Relaxed structures from a DFT study of an O vacancy near the interface of amorphous Al2O3 on amorphous InGa3Zn2O8

They can include metastable forms and reference structures, such as a clean host or a free molecule. Learned potentials proposed many of the starting structures, and made any amorphous part.

A reaction's end (Al52Ga30H2In10O157Zn20, charge +2), relaxed in r2SCAN:
271
Lattice="11 0 0 0 11 0 0 0 25.3497" pbc="T T T"
Ga 8.387 3.904 0.219
O 7.894 9.393 0.211
O 0.306 9.914 0.28
In 2.54 3.903 0.431
Zn 7.579 0.346 0.707
Zn 3.644 0.675 0.671
O 5.625 7.193 0.689
Ga 9.608 9.104 0.919
Ga 5.567 5.238 0.953
Ga 3.461 7.337 0.999
O 8.969 5.464 1.148
O 5.82 3.205 1.198
O 3.709 5.466 1.162
In 0.003 6.197 1.242
O 1.539 7.731 1.198
O 8.998 2.823 1.609
O 3.014 2.284 1.662
Zn 10.938 2.876 1.678
O 3.312 10.107 1.723
O 0.39 0.998 1.76
Zn 1.462 9.702 1.898
O 8.992 10.565 2.134
O 6.279 0.357 2.175
O 0.807 4.462 2.306
O 9.87 7.804 2.312
Ga 6.04 2.103 2.609
Zn 8.31 6.413 2.74
O 6.022 5.508 2.795
O 3.952 7.813 2.773
Ga 10.305 0.388 3.136
O 7.264 7.999 3.091
Zn 8.683 3.699 3.251
Ga 5.635 7.279 3.341
Ga 2.814 1.994 3.436
Ga 3.865 9.863 3.441
In 7.288 10.012 3.454
O 0.373 9.829 3.587
O 4.637 2.546 3.843
O 7.276 2.476 3.933
Zn 4.752 4.582 3.867
O 0.915 6.703 3.867
Ga 10.693 8.075 3.953
O 2.871 0.335 4.138
Ga 1.25 4.799 4.062
O 10.005 1.838 4.282
O 8.725 5.254 4.296
Zn 2.768 7.123 4.257
O 5.421 9.753 4.404
O 1.745 2.931 4.564
O 3.091 5.208 4.66
O 8.621 10.675 4.949
O 2.936 8.882 5.01
Zn 1.593 10.315 5.099
Ga 8.299 1.525 5.185
O 5.187 7.196 5.167
Ga 5.458 2.458 5.539
O 5.871 4.262 5.618
O 10.049 8.016 5.649
Zn 10.692 2.886 5.839
O 0.5 4.674 5.812
Ga 4.588 8.807 5.948
O 6.628 1.159 6.088
In 7.787 4.982 6.172
Zn 4.768 5.844 6.407
O 8.737 2.864 6.495
In 2.427 3.844 6.492
Zn 10.718 6.303 6.553
O 4.01 2.385 6.708
In 9.103 9.573 6.697
O 0.568 10.282 6.689
O 4.484 10.403 6.976
O 7.074 9.163 7.223
Ga 6.264 10.795 7.288
O 0.939 2.423 7.435
O 9.147 5.758 7.475
O 1.29 7.007 7.477
Zn 1.601 0.589 7.621
O 3.61 5.048 7.733
O 6.284 5.972 7.674
Ga 0.824 8.708 7.742
O 4.184 7.985 7.758
O 8.882 0.261 8.085
Ga 4.414 1.859 8.415
In 8.009 2.19 8.45
O 10.095 8.845 8.501
Ga 3.826 9.713 8.648
O 6.101 1.105 8.658
Zn 2.83 6.646 8.7
In 6.141 7.799 8.749
O 3.101 0.694 8.877
Ga 5.405 4.786 8.921
O 2.009 9.449 8.89
O 7.092 3.948 9.11
Ga 0.345 2.681 9.19
Zn 8.726 5.077 9.191
O 9.635 3.211 9.549
O 4.475 3.237 9.618
O 5.402 9.62 9.651
O 1.552 3.93 9.846
Ga 9.567 10.901 9.791
O 0.186 0.891 9.853
Ga 9.447 7.899 9.925
O 4.739 6.202 9.976
O 7.701 7.409 10.03
Zn 1.806 10.935 10.281
Zn 6.279 0.167 10.465
O 9.868 6.184 10.483
O 8.18 0.959 10.585
O 1.924 6.865 10.591
Ga 3.064 3.33 10.764
O 9.787 9.458 11.021
In 0.611 5.343 11.18
O 2.866 9.75 11.315
O 2.459 1.741 11.5
In 9.116 2.559 11.635
Zn 7.884 6.252 11.687
Ga 4.43 6.195 11.79
Ga 2.092 8.216 11.844
O 5.343 0.846 12.009
O 10.993 3.47 12.131
O 3.641 4.471 12.129
O 8.082 4.362 12.176
Zn 3.574 0.182 12.373
O 6.08 6.795 12.373
Ga 1.02 1.589 12.718
O 10.232 1.1 12.904
O 3.465 7.412 12.851
Ga 9.83 9.121 12.875
O 8.461 7.851 12.987
O 0.574 8.338 13.053
O 0.575 5.681 13.3
Ga 6.684 8.202 13.396
O 1.875 0.08 13.457
Ga 6.31 1.171 13.499
O 7.882 2.149 13.71
Zn 3.629 3.411 13.728
O 6.782 10.16 13.787
Al 8.059 4.015 13.879
Al 0.259 4.071 13.891
O 1.582 2.824 13.987
Al 0.601 7.074 14.337
H 4.542 10.79 14.385
H 4.372 0.505 14.546
O 5.205 2.351 14.489
O 9.632 10.021 14.514
O 9.642 3.906 14.595
Al 3.704 7.469 14.624
Ga 9.57 0.999 14.67
O 7.487 5.499 14.726
O 4.183 5.725 14.98
O 5.742 7.638 14.964
O 3.354 9.224 15.062
Al 2.036 10.502 15.076
O 2.071 6.873 15.249
O 10.22 7.335 15.428
Al 7.366 10.039 15.447
Al 5.865 5.808 15.508
O 3.213 3.536 15.7
O 0.833 4.344 15.799
Al 8.592 6.599 15.849
O 10.702 1.943 15.909
Al 1.575 2.554 15.852
Al 2.565 5.231 15.856
O 8.222 0.454 15.972
O 2.399 0.979 15.993
O 8.129 8.495 16.043
O 0.755 9.706 16.021
Al 10.062 9.047 16.062
Al 4.8 2.904 16.156
Al 9.959 3.631 16.404
O 5.879 9.827 16.411
O 5.873 4.255 16.506
Al 4.187 9.457 16.613
O 9.09 5.21 16.883
Al 6.314 8.142 16.931
O 8.196 2.907 16.956
O 6.935 6.444 17.001
O 4.412 7.779 17.18
Al 7.434 4.458 17.349
Al 8.081 1.267 17.544
O 4.532 1.93 17.557
O 2.72 5.421 17.6
O 3.057 10.247 17.588
Al 1.321 9.691 17.744
O 1.713 2.631 17.77
Al 2.866 1.071 17.879
O 10.312 9.162 18.037
O 10.471 3.516 18.191
Al 3.085 7.07 18.182
O 1.592 8.024 18.193
O 6.691 0.588 18.358
Al 1.397 4.403 18.388
O 9.524 0.873 18.489
Al 0.088 1.853 18.532
O 0.288 5.773 18.537
O 6.953 8.517 18.533
O 1.069 0.263 18.552
Al 9.639 5.103 18.937
Al 10.954 7.471 18.933
Al 7.45 6.866 19.043
O 9.188 6.927 19.041
O 7.657 4.886 19.052
Al 5.317 1.571 19.176
Al 9.614 10.297 19.335
Al 6.514 10.058 19.485
O 3.579 1 19.608
O 4.836 9.393 19.655
O 3.604 6.837 19.817
O 6.142 2.939 20.089
O 2.033 4.297 20.094
O 6.087 6.463 20.101
O 0.635 1.94 20.235
O 8.138 10.131 20.229
Al 1.137 0.191 20.473
Al 6.255 4.72 20.548
O 5.848 0.496 20.634
O 0.375 7.527 20.648
O 2.264 9.801 20.574
O 9.936 4.755 20.654
Al 5.04 7.878 20.656
O 10.612 10.333 20.748
Al 3.936 10.546 20.669
Al 3.088 5.539 20.871
Al 1.439 3.066 21.263
O 4.508 4.604 21.381
Al 6.719 1.849 21.484
Al 1.886 8.205 21.546
O 6.428 8.667 21.519
Al 0.193 5.87 21.553
O 3.733 8.249 21.901
Al 7.781 9.628 21.904
O 8.399 2.379 21.958
O 7.327 4.907 22.018
O 1.942 6.289 21.967
Al 9.021 4.251 22.136
O 1.141 0.448 22.264
O 2.813 2.476 22.255
O 0.525 4.015 22.395
O 4.051 10.978 22.476
Al 10.773 10.213 22.592
Al 4.258 3.41 22.673
O 9.898 6.07 22.749
O 9.254 9.086 22.718
O 7.248 0.142 22.847
O 5.757 2.492 22.834
O 0.962 8.868 23.035
Al 2.611 0.85 23.053
Al 6.697 5.784 23.44
O 5.126 6.413 23.361
Al 8.589 1.412 23.466
Al 4.321 7.922 23.502
Al 5.511 10.832 23.519
Al 9.361 7.499 23.552
O 10.08 0.507 23.869
O 9.36 3.785 23.936
O 7.689 7.139 24.029
Al 0.125 3.986 24.08
O 5.508 9.16 24.113
O 4.139 3.507 24.427
O 2.991 8.024 24.644
O 2.193 0.56 24.701
Al 5.798 2.623 24.766
O 6.722 4.596 24.816
Al 1.164 8.406 24.785
O 5.22 0.887 24.898
O 7.625 1.949 24.865
O 1.004 5.189 24.997
O 10.38 7.718 24.986
O 0.6 2.612 25.083
Al 6.685 8.216 25.063
Al 0.486 0.767 25.236

A reaction's end (Al52Ga30H2In10O157Zn20, charge +2), relaxed in HSE06:
271
Lattice="11 0 0 0 11 0 0 0 25.3497" pbc="T T T"
O 7.889 9.37 0.188
Ga 8.338 3.946 0.264
O 0.296 9.909 0.276
In 2.552 3.883 0.394
Zn 7.546 0.308 0.638
O 5.576 7.172 0.554
Zn 3.626 0.663 0.673
Ga 5.55 5.244 0.928
Ga 9.598 9.092 0.923
Ga 3.446 7.323 0.991
O 3.694 5.453 1.109
O 8.957 5.509 1.087
O 5.855 3.207 1.173
In 10.998 6.196 1.239
O 1.528 7.722 1.183
O 9.005 2.864 1.601
O 0.371 1.006 1.745
O 3.015 2.293 1.655
Zn 10.951 2.888 1.67
O 3.299 10.107 1.739
Zn 1.453 9.687 1.899
O 6.3 0.36 2.147
O 8.995 10.547 2.12
O 0.763 4.491 2.326
O 9.877 7.792 2.309
Ga 6.059 2.097 2.593
Zn 8.298 6.398 2.738
O 3.961 7.802 2.743
O 5.998 5.541 2.753
O 7.244 8.011 3.014
Ga 10.296 0.387 3.125
Zn 8.712 3.617 3.316
Ga 2.841 2.009 3.438
Ga 5.632 7.302 3.357
In 7.295 10.013 3.432
Ga 3.864 9.883 3.453
O 0.371 9.837 3.585
O 4.665 2.54 3.831
Zn 4.781 4.58 3.869
O 0.94 6.732 3.885
O 7.271 2.417 3.951
Ga 10.698 8.081 3.95
O 2.868 0.351 4.131
Ga 1.276 4.822 4.065
O 9.988 1.839 4.271
O 8.685 5.229 4.276
Zn 2.795 7.141 4.266
O 5.438 9.747 4.371
O 1.776 2.958 4.547
O 3.116 5.223 4.642
O 8.609 10.658 4.946
O 2.976 8.909 4.998
Zn 1.602 10.314 5.109
Ga 8.298 1.492 5.228
O 5.189 7.217 5.168
Ga 5.488 2.446 5.539
O 5.893 4.259 5.592
O 10.006 8.005 5.617
O 0.523 4.68 5.801
Zn 10.684 2.905 5.857
Ga 4.626 8.841 5.959
O 6.646 1.166 6.163
In 7.784 4.978 6.168
Zn 4.776 5.844 6.397
O 8.749 2.845 6.504
In 2.436 3.828 6.49
Zn 10.738 6.319 6.544
O 4.05 2.417 6.712
In 9.083 9.539 6.693
O 0.567 10.266 6.689
O 4.537 10.423 6.988
O 7.067 9.143 7.229
O 0.943 2.438 7.427
O 9.159 5.736 7.431
Ga 6.307 10.796 7.399
O 1.288 7.043 7.478
Zn 1.51 0.573 7.723
O 3.596 5.06 7.709
O 6.28 5.979 7.658
O 4.194 8.02 7.762
Ga 0.827 8.732 7.786
O 8.812 0.223 8.095
Ga 4.431 1.873 8.418
In 8.002 2.178 8.474
O 10.081 8.83 8.488
Ga 3.843 9.753 8.65
O 6.103 1.121 8.739
Zn 2.839 6.665 8.679
In 6.128 7.799 8.762
O 3.119 0.713 8.869
Ga 5.415 4.799 8.917
O 2.022 9.493 8.903
O 7.098 3.955 9.068
Zn 8.76 5.056 9.148
Ga 0.343 2.694 9.183
O 9.63 3.187 9.54
O 4.462 3.265 9.612
O 5.435 9.664 9.645
O 0.207 0.849 9.726
O 1.542 3.933 9.838
Ga 9.558 10.892 9.792
Ga 9.421 7.873 9.902
O 4.766 6.233 9.956
O 7.693 7.333 10.007
Zn 1.874 0.003 10.333
O 9.91 6.169 10.421
Zn 6.28 0.189 10.614
O 8.215 0.973 10.603
O 1.96 6.894 10.593
Ga 3.046 3.327 10.758
O 9.713 9.417 11.005
In 0.651 5.387 11.179
O 2.888 9.774 11.359
O 2.442 1.736 11.485
In 9.144 2.57 11.648
Zn 7.919 6.141 11.638
Ga 4.433 6.196 11.765
Ga 2.128 8.228 11.864
O 10.977 3.568 12.103
O 3.553 4.538 12.07
O 5.389 0.864 12.21
O 8.053 4.285 12.199
O 6.104 6.567 12.428
Zn 3.656 0.129 12.479
Ga 1.105 1.605 12.788
Ga 9.78 8.982 12.835
O 10.311 1.181 12.887
O 3.514 7.425 12.859
O 8.588 7.556 12.993
O 0.596 8.337 13.031
O 0.673 5.716 13.32
Ga 6.776 7.933 13.424
O 1.968 0.125 13.52
O 6.874 9.71 13.621
Ga 6.205 1.407 13.751
O 7.945 2.159 13.8
Zn 3.626 3.733 13.796
Al 0.242 4.119 13.834
Al 8.058 4.009 13.915
O 1.566 2.909 14.008
Al 0.614 7.116 14.349
O 9.663 10.003 14.377
O 5.18 2.777 14.489
Ga 9.566 0.993 14.601
O 9.661 4.039 14.585
Al 3.732 7.477 14.635
O 7.44 5.441 14.828
H 6.11 0.532 15.045
O 4.13 5.679 14.97
O 5.714 7.555 15.05
O 3.411 9.284 15.037
Al 2.058 10.521 15.132
O 2.082 6.936 15.285
Al 7.249 10.069 15.27
O 10.222 7.373 15.435
Al 5.806 5.771 15.583
O 3.119 3.583 15.802
Al 8.603 6.611 15.846
O 10.667 1.984 15.867
Al 1.535 2.593 15.866
O 0.789 4.387 15.884
Al 2.492 5.278 15.911
O 8.389 0.255 15.999
O 2.359 1.021 16.023
O 8.087 8.488 16.006
Al 9.979 9.115 15.982
O 0.71 9.738 16.015
Al 4.715 2.989 16.212
Al 9.993 3.7 16.371
O 5.872 9.841 16.473
Al 4.163 9.428 16.624
O 5.796 4.297 16.672
O 8.214 2.944 16.821
O 9.102 5.247 16.915
Al 6.354 8.141 16.91
O 6.947 6.44 17.073
O 4.373 7.768 17.197
Al 7.442 4.47 17.323
H 6.253 0.179 17.426
Al 8.225 1.314 17.398
O 2.999 10.238 17.55
O 4.47 1.922 17.569
O 2.675 5.455 17.646
Al 1.243 9.685 17.74
O 1.663 2.633 17.807
Al 2.804 1.065 17.873
O 6.681 0.753 18.1
O 10.288 9.181 18.063
O 10.436 3.53 18.195
Al 3.048 7.095 18.218
O 1.552 8.039 18.241
Al 1.347 4.416 18.386
O 9.508 0.918 18.515
O 1.034 0.264 18.561
Al 0.075 1.881 18.551
O 0.258 5.791 18.575
O 6.907 8.48 18.559
Al 9.613 5.114 18.925
Al 7.401 6.803 19.006
Al 10.899 7.487 18.958
O 7.648 4.827 19.051
O 9.139 6.92 19.069
Al 5.254 1.574 19.189
Al 9.587 10.321 19.331
O 3.533 0.957 19.608
O 4.721 9.27 19.669
O 3.565 6.789 19.849
Al 6.445 9.738 19.78
O 6.137 2.858 20.125
O 1.988 4.273 20.098
O 6.065 6.403 20.112
O 8.123 10.15 20.225
O 0.595 1.928 20.254
Al 1.091 0.182 20.469
O 5.863 0.411 20.468
Al 6.25 4.648 20.538
O 9.921 4.768 20.647
O 2.184 9.77 20.574
Al 3.848 10.473 20.632
O 0.312 7.518 20.686
Al 4.952 7.756 20.694
O 10.56 10.352 20.767
Al 3.048 5.484 20.88
Al 1.414 3.045 21.265
O 4.48 4.545 21.358
O 6.444 8.712 21.363
Al 6.754 1.693 21.517
Al 0.161 5.854 21.545
Al 1.832 8.187 21.558
O 8.416 2.385 21.936
O 3.678 8.262 21.916
Al 7.799 9.664 21.927
O 7.321 4.879 22.009
O 1.906 6.264 21.964
Al 9.008 4.245 22.089
O 1.124 0.439 22.258
O 2.786 2.464 22.259
O 0.484 3.984 22.39
O 4.032 10.98 22.417
Al 4.264 3.352 22.642
Al 10.754 10.234 22.605
O 7.12 0.141 22.723
O 9.242 9.094 22.747
O 5.748 2.426 22.812
O 9.881 5.998 22.799
Al 2.596 0.832 23.034
O 0.93 8.869 23.044
O 5.144 6.465 23.17
Al 6.682 5.791 23.396
Al 9.364 7.483 23.55
Al 4.297 7.922 23.503
Al 5.476 10.845 23.477
Al 8.816 1.776 23.565
O 10.103 0.577 23.892
O 9.358 3.621 23.932
O 7.672 7.154 23.962
O 5.513 9.16 24.041
Al 0.131 3.982 24.077
O 4.156 3.495 24.396
O 2.976 8.019 24.642
O 2.193 0.545 24.683
Al 5.795 2.587 24.742
O 6.718 4.627 24.787
Al 1.147 8.409 24.788
O 5.198 0.862 24.884
O 7.605 1.944 24.852
O 0.992 5.174 25.002
O 10.372 7.714 24.98
Al 6.676 8.217 25.014
O 0.634 2.618 25.078
Al 0.499 0.764 25.243

A reaction's end (Al52Ga30H2In10O157Zn20, charge +2), relaxed in HSE06:
271
Lattice="11 0 0 0 11 0 0 0 25.3497" pbc="T T T"
Ga 8.395 3.934 0.209
O 7.897 9.381 0.201
O 0.301 9.91 0.272
In 2.558 3.9 0.403
O 5.622 7.194 0.637
Zn 7.555 0.323 0.69
Zn 3.628 0.68 0.662
Ga 5.569 5.247 0.935
Ga 9.607 9.098 0.915
Ga 3.47 7.334 0.973
O 3.713 5.467 1.114
O 8.972 5.492 1.125
O 5.825 3.202 1.188
In 0.003 6.198 1.221
O 1.543 7.722 1.17
O 9.01 2.86 1.591
Zn 10.953 2.889 1.643
O 0.373 1.004 1.733
O 2.999 2.3 1.659
O 3.302 10.128 1.74
Zn 1.46 9.69 1.883
O 8.992 10.55 2.136
O 6.294 0.363 2.185
O 0.77 4.487 2.318
O 9.886 7.804 2.307
Ga 6.054 2.108 2.604
Zn 8.315 6.422 2.735
O 3.961 7.813 2.739
O 6.006 5.526 2.771
Ga 10.306 0.395 3.111
O 7.258 8.009 3.068
Zn 8.684 3.688 3.252
Ga 5.634 7.293 3.333
Ga 2.827 2.01 3.437
Ga 3.867 9.889 3.448
In 7.294 10.01 3.452
O 0.373 9.839 3.577
O 4.651 2.554 3.835
O 7.286 2.467 3.93
Zn 4.767 4.591 3.873
O 0.925 6.726 3.884
Ga 10.698 8.087 3.951
O 2.878 0.357 4.146
Ga 1.254 4.819 4.06
Zn 2.786 7.131 4.227
O 10.003 1.814 4.288
O 8.698 5.251 4.288
O 5.429 9.739 4.388
O 1.758 2.951 4.557
O 3.095 5.216 4.647
O 2.953 8.894 4.982
O 8.586 10.666 4.972
Zn 1.595 10.308 5.087
Ga 8.294 1.516 5.19
O 5.175 7.194 5.152
Ga 5.451 2.462 5.54
O 5.878 4.262 5.617
O 10.039 8.036 5.641
Zn 10.685 2.897 5.841
O 0.504 4.68 5.801
Ga 4.592 8.807 5.935
O 6.618 1.17 6.093
In 7.788 4.966 6.161
Zn 4.775 5.853 6.418
O 8.734 2.85 6.497
In 2.425 3.854 6.478
Zn 10.717 6.316 6.55
O 4.01 2.402 6.711
In 9.088 9.565 6.707
O 0.604 10.283 6.701
O 4.496 10.397 6.965
O 7.073 9.169 7.237
Ga 6.266 10.801 7.29
O 0.938 2.453 7.446
O 9.142 5.732 7.45
O 1.268 7.026 7.497
Zn 1.581 0.62 7.636
O 3.591 5.052 7.722
O 6.278 5.969 7.686
O 4.195 7.984 7.742
Ga 0.824 8.728 7.769
O 8.868 0.258 8.099
Ga 4.41 1.861 8.411
In 8.012 2.189 8.46
O 10.088 8.85 8.507
Ga 3.834 9.709 8.627
O 6.097 1.108 8.66
Zn 2.813 6.643 8.699
In 6.137 7.799 8.748
O 3.105 0.687 8.863
Ga 5.404 4.787 8.932
O 2.032 9.426 8.915
O 7.088 3.94 9.1
Ga 0.343 2.687 9.203
Zn 8.724 5.08 9.178
O 4.454 3.241 9.61
O 9.631 3.203 9.56
O 5.399 9.619 9.641
O 0.199 0.879 9.818
Ga 9.568 10.912 9.801
O 1.539 3.923 9.887
Ga 9.436 7.905 9.932
O 4.738 6.194 9.988
O 7.7 7.387 10.013
Zn 1.83 10.934 10.282
Zn 6.269 0.172 10.471
O 9.869 6.19 10.478
O 8.191 0.972 10.597
O 1.918 6.846 10.62
Ga 3.061 3.324 10.781
O 9.766 9.459 11.03
In 0.59 5.344 11.2
O 2.838 9.743 11.359
O 2.45 1.733 11.515
In 9.115 2.567 11.653
Zn 7.872 6.257 11.704
Ga 4.431 6.189 11.8
Ga 2.09 8.197 11.865
O 5.35 0.82 12.039
O 10.977 3.48 12.149
O 3.668 4.456 12.137
O 8.081 4.359 12.194
Zn 3.574 0.164 12.4
O 6.071 6.812 12.382
Ga 1.03 1.582 12.753
O 10.24 1.116 12.929
O 3.462 7.394 12.87
Ga 9.825 9.107 12.885
O 8.451 7.854 12.994
O 0.562 8.322 13.062
O 0.567 5.675 13.316
Ga 6.681 8.2 13.422
O 1.886 0.086 13.499
Ga 6.308 1.168 13.525
O 7.874 2.151 13.721
Zn 3.639 3.419 13.749
O 6.776 10.15 13.819
Al 8.06 4.011 13.894
Al 0.251 4.067 13.905
O 1.582 2.834 14
Al 0.596 7.065 14.35
H 4.556 10.786 14.445
O 5.2 2.342 14.512
O 9.632 10.016 14.521
H 4.381 0.501 14.601
O 9.638 3.905 14.615
Al 3.703 7.457 14.642
Ga 9.573 0.992 14.687
O 7.486 5.491 14.744
O 4.184 5.721 15.003
O 5.746 7.629 14.983
O 3.36 9.213 15.077
Al 2.05 10.499 15.111
O 2.068 6.862 15.257
O 10.213 7.328 15.437
Al 5.866 5.805 15.53
Al 7.364 10.03 15.474
O 3.212 3.537 15.717
O 0.832 4.34 15.814
O 10.701 1.944 15.917
Al 1.572 2.559 15.865
Al 2.561 5.226 15.87
Al 8.586 6.593 15.867
O 8.221 0.45 15.982
O 2.395 0.988 16.011
O 0.753 9.698 16.029
O 8.134 8.49 16.063
Al 10.062 9.04 16.064
Al 4.797 2.901 16.173
Al 9.956 3.622 16.418
O 5.881 9.81 16.434
O 5.877 4.247 16.518
Al 4.189 9.439 16.632
O 9.088 5.203 16.899
O 8.2 2.9 16.976
O 6.936 6.437 17.012
Al 6.315 8.131 16.952
O 4.408 7.762 17.189
Al 7.436 4.45 17.357
Al 8.078 1.258 17.56
O 4.535 1.92 17.567
O 2.708 5.417 17.61
O 3.041 10.242 17.571
O 1.711 2.629 17.781
Al 1.312 9.683 17.751
Al 2.867 1.066 17.882
O 10.317 9.156 18.042
O 10.479 3.517 18.199
Al 3.076 7.062 18.187
O 1.589 8.019 18.206
O 6.698 0.574 18.38
Al 1.385 4.399 18.391
O 9.537 0.874 18.481
Al 0.096 1.851 18.531
O 0.283 5.772 18.547
O 1.067 0.256 18.557
O 6.944 8.492 18.557
Al 9.639 5.103 18.94
Al 10.95 7.467 18.943
O 9.186 6.919 19.049
O 7.649 4.882 19.059
Al 7.449 6.848 19.062
Al 5.324 1.543 19.179
Al 9.631 10.306 19.328
Al 6.51 10.013 19.549
O 3.579 0.985 19.606
O 4.805 9.388 19.624
O 3.613 6.821 19.813
O 6.142 2.923 20.096
O 2.031 4.298 20.096
O 6.092 6.453 20.127
O 0.641 1.935 20.233
O 8.162 10.156 20.222
Al 1.139 0.189 20.47
O 5.841 0.482 20.645
Al 6.252 4.703 20.555
Al 5.029 7.875 20.628
O 2.256 9.795 20.577
O 9.934 4.751 20.657
O 0.373 7.518 20.654
O 10.619 10.328 20.745
Al 3.927 10.531 20.664
Al 3.092 5.532 20.872
Al 1.443 3.063 21.258
O 4.505 4.585 21.381
O 6.434 8.743 21.41
Al 6.727 1.834 21.481
Al 0.199 5.859 21.549
Al 1.883 8.2 21.542
O 3.738 8.257 21.883
Al 7.8 9.65 21.889
O 8.401 2.379 21.955
O 7.328 4.894 22.02
O 1.948 6.291 21.96
Al 9.02 4.245 22.132
O 1.137 0.446 22.259
O 2.81 2.468 22.253
O 0.534 4.017 22.386
O 4.042 10.976 22.469
Al 10.776 10.213 22.584
Al 4.265 3.384 22.661
O 9.908 6.062 22.749
O 9.256 9.085 22.706
O 7.258 0.15 22.833
O 5.759 2.465 22.832
Al 2.605 0.842 23.045
O 0.96 8.866 23.029
O 5.142 6.437 23.314
Al 6.698 5.785 23.428
Al 8.595 1.425 23.464
Al 9.373 7.499 23.537
Al 4.326 7.934 23.484
Al 5.513 10.85 23.492
O 10.079 0.506 23.858
O 9.364 3.776 23.928
O 7.694 7.146 23.991
Al 0.128 3.979 24.066
O 5.532 9.167 24.062
O 4.15 3.492 24.412
O 3.001 8.042 24.63
O 2.187 0.553 24.689
Al 5.806 2.607 24.764
O 6.725 4.609 24.812
Al 1.165 8.411 24.775
O 5.221 0.873 24.894
O 7.623 1.939 24.86
O 1.006 5.164 25.002
O 10.383 7.72 24.973
Al 6.69 8.216 25.027
O 0.607 2.604 25.058
Al 0.481 0.763 25.219
